Relaxed structures: P-4m2 InGaSb2(100) [zincblende (110)] on P-4m2 AlInP2(112) [zincblende (110)]

3 cells of InGaSb2(100) on 2 of AlInP2(112), with [011] along [11-1]; the film is strained by +4.0% and +2.4% in the plane and −1.7% along its normal. The learned potential PET-MAD placed the film on the substrate, for up to three pairs of terminations. DFT then relaxed up to 6 Å on each side of the interface, with the rest of the substrate held and the rest of the film rigid, and the same atoms of each slab alone.

The strained slab of P-4m2 InGaSb2(100) [zincblende (110)] alone (15 Ga, 15 In and 30 Sb atoms), relaxed in r2SCAN+rVV10:
60
Lattice="0 8.0216 0 -11.3126 0 0 0 0 33.6" pbc="T T F"
Sb -9.351 0.405 6.763
Sb -1.81 3.076 6.76
Sb -5.579 5.751 6.763
Ga -6.798 0.009 7.597
Ga -10.57 2.684 7.597
Ga -3.026 5.356 7.596
In -2.749 1.742 9.104
In -6.519 4.415 9.105
In -10.291 7.089 9.105
Sb -5.608 1.7 9.265
Sb -9.379 4.374 9.265
Sb -1.837 7.048 9.265
Ga -6.54 0.373 11.421
Sb -9.287 0.488 11.365
Ga -10.311 3.048 11.421
Sb -1.745 3.161 11.365
Ga -2.768 5.721 11.421
Sb -5.516 5.835 11.365
Sb -5.632 1.667 13.58
In -2.769 1.711 13.581
Sb -9.403 4.34 13.58
In -6.54 4.385 13.581
Sb -1.861 7.014 13.58
In -10.311 7.059 13.581
Ga -6.536 0.384 15.765
Sb -9.277 0.51 15.765
Ga -10.307 3.058 15.765
Sb -1.735 3.184 15.765
Ga -2.765 5.732 15.765
Sb -5.506 5.858 15.765
Sb -5.632 1.667 17.949
In -2.769 1.711 17.949
Sb -9.403 4.34 17.949
In -6.54 4.385 17.949
Sb -1.861 7.014 17.949
In -10.311 7.059 17.949
Ga -6.536 0.384 20.134
Sb -9.277 0.51 20.134
Ga -10.307 3.058 20.134
Sb -1.735 3.184 20.134
Ga -2.765 5.732 20.134
Sb -5.506 5.858 20.134
Sb -5.632 1.667 22.318
In -2.769 1.711 22.318
Sb -9.403 4.34 22.318
In -6.54 4.385 22.318
Sb -1.861 7.014 22.318
In -10.311 7.059 22.318
Ga -6.512 0.41 24.543
Sb -9.243 0.553 24.499
Ga -10.283 3.084 24.543
Sb -1.701 3.227 24.499
Ga -2.741 5.758 24.543
Sb -5.472 5.901 24.499
In -3.025 1.351 26.105
In -6.796 4.025 26.105
In -10.567 6.699 26.105
Sb -5.732 1.526 26.84
Sb -9.503 4.199 26.84
Sb -1.962 6.873 26.84

The interface (18 Al, 15 Ga, 33 In, 36 P and 30 Sb atoms), relaxed in r2SCAN+rVV10:
132
Lattice="0 8.0216 0 -11.3126 0 0 0 0 51.84" pbc="T T F"
P -7.132 5.844 6.668
P -1.476 5.844 6.668
P -7.332 2.04 6.831
P -1.676 2.04 6.831
In -6.048 7.989 7.348
In -0.392 7.989 7.348
Al -6.079 3.911 7.394
Al -0.423 3.911 7.394
In -8.487 5.938 8.844
In -2.831 5.938 8.844
Al -8.498 1.945 8.892
Al -2.841 1.945 8.892
P -9.918 3.85 8.87
P -4.262 3.85 8.87
P -9.89 0.022 9.062
P -4.234 0.022 9.062
P -7.088 1.855 10.845
P -1.431 1.855 10.845
In -5.681 3.963 10.987
In -0.025 3.963 10.987
P -7.113 6.053 11.015
P -1.456 6.053 11.015
Al -5.671 7.956 10.978
Al -0.015 7.956 10.978
P -9.899 7.875 12.869
P -4.242 7.875 12.869
In -8.485 1.949 12.959
In -2.828 1.949 12.959
P -9.899 4.045 13.049
P -4.242 4.045 13.049
Al -8.485 5.96 12.959
Al -2.828 5.96 12.959
P -7.07 5.881 14.874
P -1.414 5.881 14.874
Al -5.656 3.966 14.964
Al 0 3.966 14.964
In -5.656 7.977 14.964
In 0 7.977 14.964
P -7.07 2.051 15.055
P -1.414 2.051 15.055
P -9.899 3.887 16.88
P -4.242 3.887 16.88
Al -8.485 1.972 16.97
Al -2.828 1.972 16.97
In -8.485 5.983 16.97
In -2.828 5.983 16.97
P -9.899 0.057 17.06
P -4.242 0.057 17.06
Al -0.012 0 18.948
P -7.082 1.889 18.929
P -1.484 1.859 18.934
In -5.647 3.97 18.932
In -0.05 3.933 18.966
P -7.052 6.065 19.027
Al -5.647 7.999 19.007
P -1.386 6.092 19.061
Al -8.582 5.927 20.843
P -9.858 7.912 20.793
P -4.068 4.115 20.958
Al -2.745 6.085 21.014
P -4.304 7.87 21.006
In -2.854 1.9 21.109
In -8.472 2.001 21.083
P -9.996 4.032 21.083
Al -5.952 4.068 22.237
P -7.362 5.796 22.796
P -1.42 5.983 23.007
In -11.03 7.938 23.005
P -1.301 2.03 23.12
P -6.883 2.147 23.13
Al -0.016 4.057 23.084
In -5.829 7.818 23.088
In -7.043 4.081 25.122
In -2.548 6.572 25.25
In -10.099 0.929 25.399
Sb -9.81 3.779 25.359
Sb -1.72 1.28 25.541
Sb -5.353 6.51 25.552
Sb -5.647 2.495 27.255
Ga -2.933 2.69 27.463
Sb -1.722 5.128 27.513
Ga -10.343 5.106 27.589
Sb -9.122 7.578 27.592
Ga -6.395 7.912 27.583
In -10.324 1.156 29.616
Sb -1.903 1.307 29.581
In -6.523 3.839 29.594
Sb -9.382 3.858 29.713
Sb -5.612 6.574 29.726
In -2.777 6.6 29.672
Sb -5.517 2.407 31.836
Ga -2.777 2.532 31.837
Sb -1.746 5.081 31.836
Ga -10.319 5.206 31.837
Sb -9.288 7.755 31.836
Ga -6.548 7.88 31.837
In -10.323 1.206 34.021
Sb -1.873 1.25 34.02
Sb -9.415 3.924 34.02
In -6.552 3.879 34.021
Sb -5.644 6.598 34.02
In -2.781 6.553 34.021
Sb -5.517 2.407 36.205
Ga -2.777 2.532 36.206
Sb -1.746 5.081 36.205
Ga -10.319 5.206 36.206
Sb -9.288 7.755 36.205
Ga -6.548 7.88 36.206
In -10.323 1.206 38.39
Sb -1.873 1.25 38.389
Sb -9.415 3.924 38.389
In -6.552 3.879 38.39
Sb -5.644 6.598 38.389
In -2.781 6.553 38.39
Sb -5.517 2.407 40.574
Ga -2.777 2.532 40.575
Sb -1.746 5.081 40.574
Ga -10.319 5.206 40.575
Sb -9.288 7.755 40.574
Ga -6.548 7.88 40.575
Sb -1.835 1.196 42.709
Sb -9.376 3.87 42.709
Sb -5.606 6.544 42.709
In -10.284 1.156 42.847
In -6.514 3.83 42.847
In -2.743 6.504 42.847
Ga -6.79 0.209 44.365
Ga -3.019 2.883 44.365
Ga -10.561 5.557 44.365
Sb -5.577 2.497 45.19
Sb -1.806 5.171 45.19
Sb -9.348 7.845 45.19

The strained slab of P-4m2 InGaSb2(100) [zincblende (110)] alone (15 Ga, 15 In and 30 Sb atoms), relaxed in r2SCAN+rVV10:
60
Lattice="0 8.0216 0 -11.3126 0 0 0 0 33.6" pbc="T T F"
Sb -1.978 1.39 6.783
Sb -9.519 4.064 6.783
Sb -5.748 6.738 6.783
In -10.573 1.553 7.495
In -6.802 4.227 7.495
In -3.031 6.9 7.495
Sb -5.482 2.353 9.091
Ga -2.745 2.483 9.085
Sb -1.711 5.026 9.091
Ga -10.287 5.157 9.085
Sb -9.253 7.7 9.091
Ga -6.515 7.83 9.085
In -10.305 1.185 11.282
Sb -1.865 1.247 11.301
Sb -9.407 3.921 11.3
In -6.534 3.859 11.282
In -2.763 6.533 11.282
Sb -5.636 6.595 11.301
Sb -5.505 2.394 13.476
Ga -2.765 2.519 13.477
Sb -1.734 5.068 13.476
Ga -10.307 5.193 13.477
Sb -9.276 7.741 13.476
Ga -6.536 7.867 13.477
In -10.311 1.192 15.661
Sb -1.861 1.237 15.661
Sb -9.403 3.911 15.661
In -6.54 3.866 15.661
In -2.769 6.54 15.661
Sb -5.632 6.585 15.661
Sb -5.505 2.394 17.845
Ga -2.765 2.519 17.846
Sb -1.734 5.068 17.845
Ga -10.307 5.193 17.846
Sb -9.276 7.741 17.845
Ga -6.536 7.867 17.846
In -10.311 1.192 20.03
Sb -1.861 1.237 20.03
Sb -9.403 3.911 20.03
In -6.54 3.866 20.03
In -2.769 6.54 20.03
Sb -5.632 6.585 20.03
Sb -5.505 2.394 22.214
Ga -2.765 2.519 22.215
Sb -1.734 5.068 22.214
Ga -10.307 5.193 22.215
Sb -9.276 7.741 22.214
Ga -6.536 7.867 22.215
Sb -1.823 1.183 24.35
Sb -9.364 3.857 24.35
Sb -5.594 6.531 24.35
In -10.273 1.143 24.488
In -6.502 3.817 24.488
In -2.731 6.491 24.488
Ga -6.778 0.196 26.005
Ga -3.007 2.87 26.005
Ga -10.549 5.544 26.005
Sb -5.566 2.484 26.83
Sb -1.795 5.158 26.83
Sb -9.336 7.832 26.83
